Relaxed crystal structures

BeO (F-43m), relaxed in HSE06:
{"group": "F-43m", "cell": {"a": 3.788}, "sites": [["Be", "4a", 0, 0, 0], ["O", "4c", 0.25, 0.25, 0.25]]}

CaTe (F-43m), relaxed in HSE06:
{"group": "F-43m", "cell": {"a": 7.098}, "sites": [["Ca", "4a", 0, 0, 0], ["Te", "4c", 0.25, 0.25, 0.25]]}

BeTe (Fm-3m), relaxed in HSE06:
{"group": "Fm-3m", "cell": {"a": 5.329}, "sites": [["Be", "4a", 0, 0, 0], ["Te", "4b", 0.5, 0.5, 0.5]]}
